Cubic Mg4Au4GaSn3 from first principles

Mg4Au4GaSn3 was modelled from MgAuIn (F-43m; itself a constructed crystal) by replacing In by Ga, then replacing 75% of the Ga by Al in an ordered pattern, then replacing Al by Sn.

r2SCAN: meta-GGA DFT (our DFT code), gave the structure
PBEsol: plane-wave DFT (our DFT code), relaxed for itself
MACE-MPA-0: machine-learned potential, relaxed for itself

Computing times, on virtual CPUs of a shared AMD EPYC server
Method | k-points | One run
r2SCAN (our DFT code) | 6×6×6 | 82 s on 1 CPU
PBEsol (our DFT code) | 6×6×6 | 46 s on 1 CPU
r2SCAN+rVV10 (VASP) | 6×6×6 | not given
TM (VASP) | 6×6×6 | not given
MACE-MPA-0 | n/a | under 1 s on 1 CPU
One run is the wall time to compute the 12-atom cell from scratch, at fixed geometry with those k-points, plus any analysis of its bands, orbitals and charges, which differs between methods.

The density of states is a broadened average over interpolated bands, and can be 20% or more from the value at the Fermi level itself.

The crystal is cubic (P-43m). Its primitive cell in POSCAR format:
Mg4Au4GaSn3
1.0
0 0 -6.3807
6.3807 0 0
0 -6.3807 0
Mg Sn Ga Au
4 3 1 4
Direct
0 0 0
0 0.5 0.5
0.5 0 0.5
0.5 0.5 0
0.5 0.5 0.5
0.5 0 0
0 0.5 0
0 0 0.5
0.2438 0.7562 0.2562
0.2438 0.2438 0.7438
0.7562 0.7562 0.7438
0.7562 0.2438 0.2562

Property | Method and value
Formation energy (eV/atom) | r2SCAN gives −0.458, PBEsol gives −0.454, MACE-MPA-0 gives −0.430
Volume per atom (Å³) | r2SCAN gives 21.65, PBEsol gives 21.46, MACE-MPA-0 gives 22.45
Bulk modulus (GPa) | PBEsol gives 77, MACE-MPA-0 gives 64
Density of states within 0.4 eV of E_F (states/eV per atom) | r2SCAN gives 0.33, PBEsol gives 0.34
Highest phonon at Γ (cm⁻¹) | r2SCAN gives 238, PBEsol gives 238, MACE-MPA-0 gives 209

It has no band gap in r2SCAN.

At 0 K, r2SCAN finds no imaginary vibration at the zone centre.